Relaxed structures from a DFT study of the reaction Si-CH3 + H2O → Si-OH + CH4 of one molecule with one Si-CH3 bond in organosilicate glass (SiCOH) with one methyl group to each Si (modelled as Si22C22O33H66)

They can include metastable forms, forms that only their symmetry keeps from distorting, and reference structures, such as a clean host or a free molecule. Many lattices were held, and may come from another functional. Learned potentials proposed many of the starting structures, and made any amorphous part.

A cell of the film after the gas was taken out (22 C, 66 H, 33 O and 22 Si atoms), relaxed in r2SCAN+rVV10:
143
Lattice="11.9226 0.101 -0.072 0.0994 11.7058 -0.0318 -0.0716 -0.0326 11.9666" pbc="T T T"
O 2.143 3.637 0.075
O 0.729 1.397 0.208
O 6.106 0.242 0.418
Si 4.52 0.606 0.474
O 4.35 2.207 0.493
Si 3.632 3.649 0.736
Si 9.997 10.588 0.815
O 6.932 4.575 1.039
O 10.494 0.359 1.144
H 2.994 8.794 1.089
O 8.392 10.629 1.112
H 4.648 8.172 1.185
H 3.285 7.055 1.284
H 0.073 5.629 1.442
H 8.012 7.442 1.4
Si 11.719 1.372 1.464
H 8.366 2.038 1.595
C 3.633 8.05 1.581
H 11.882 9.245 1.604
Si 7.224 11.624 1.638
O 11.081 2.836 1.746
H 10.375 8.335 1.752
O 4.007 11.687 1.81
C 10.822 9.325 1.872
O 9.244 4.62 2.264
Si 7.724 5.176 2.318
C 7.81 1.481 2.354
C 11.928 5.463 2.43
C 7.699 7.016 2.357
C 3.591 4.041 2.534
H 6.689 7.376 2.571
H 7.01 2.133 2.719
Si 10.716 4.103 2.686
H 3.228 5.056 2.719
H 1.003 5.066 2.837
O 6.309 10.864 2.773
H 1.291 11.386 2.775
H 4.608 3.988 2.939
H 10.756 9.593 2.932
C 0.768 0.675 2.982
H 11.633 6.358 2.987
H 2.958 3.345 3.094
H 8.358 7.405 3.142
H 8.495 1.287 3.188
H 1.603 1.35 3.193
Si 4.752 11.193 3.187
Si 3.625 8.313 3.409
O 6.981 4.544 3.631
O 4.001 9.879 3.732
H 1.182 8.474 3.758
H 0.136 0.636 3.875
O 4.799 7.387 4.078
H 5.026 1.731 4.151
O 10.731 3.585 4.235
H 1.805 6.901 4.291
C 2.019 7.974 4.258
C 4.582 0.797 4.508
H 3.546 1.007 4.798
H 11.493 7.557 5.117
Si 7.176 4.819 5.226
H 2.055 8.334 5.294
H 5.125 0.487 5.407
H 9.741 7.349 5.368
O 6.737 6.348 5.544
O 8.756 4.728 5.562
Si 5.377 7.231 5.593
H 6.352 9.465 5.616
Si 10.123 3.867 5.718
H 5.156 3.606 5.923
C 10.695 7.559 5.864
H 9.209 1.598 5.984
H 6.594 2.578 6.055
H 0.126 11.376 6.082
C 6.214 3.594 6.202
H 1.883 11.244 6.212
H 10.643 8.56 6.302
C 5.768 8.875 6.332
O 4.243 6.397 6.421
C 9.797 2.285 6.602
O 11.149 4.805 6.565
H 4.857 9.437 6.566
C 0.978 11.565 6.742
H 0.951 0.94 6.94
H 10.717 1.772 6.893
Si 10.975 6.306 7.185
H 6.366 8.764 7.242
H 6.288 3.833 7.269
H 9.226 2.486 7.516
H 3.727 1.154 7.562
H 2.232 4.384 7.756
H 3.852 3.697 7.983
Si 3.898 6.165 7.994
O 0.942 9.039 7.98
O 0.402 6.48 8.129
H 8.319 11.296 8.105
O 9.698 6.3 8.204
H 4.821 11.537 8.163
C 3.18 4.502 8.291
Si 0.815 10.62 8.315
C 4.2 0.756 8.465
O 2.874 7.332 8.467
H 4.956 1.479 8.793
O 5.284 6.362 8.824
Si 1.316 7.664 8.766
O 11.303 11.003 8.96
O 9.906 8.772 9.053
O 7.587 7.555 9.204
C 8.486 11.277 9.187
Si 9.187 7.334 9.348
O 2.015 10.994 9.347
H 2.982 4.374 9.361
H 5.184 9.481 9.371
H 5.939 3.672 9.483
H 8.486 0.607 9.564
Si 9.987 10.301 9.614
H 11.143 2.821 9.651
H 0.139 4.233 9.709
H 7.595 10.853 9.664
Si 2.957 0.46 9.792
Si 6.131 7.275 9.868
H 7.626 3.863 9.991
O 2.135 1.837 10.066
C 11.707 3.52 10.279
C 6.612 3.64 10.344
C 5.303 8.863 10.266
C 1.111 7.837 10.589
H 4.306 8.698 10.684
H 6.608 2.622 10.751
H 0.111 8.167 10.882
H 1.826 8.586 10.949
H 11.019 3.937 11.021
C 9.635 6.679 11.012
H 5.883 9.439 10.996
H 10.702 6.444 11.055
H 1.332 6.892 11.101
O 3.789 11.668 11.129
Si 1.173 2.546 11.174
H 9.08 5.764 11.243
O 6.352 6.386 11.215
O 10.165 10.189 11.225
Si 6.061 4.841 11.63
H 9.416 7.41 11.795
O 4.456 4.713 11.901
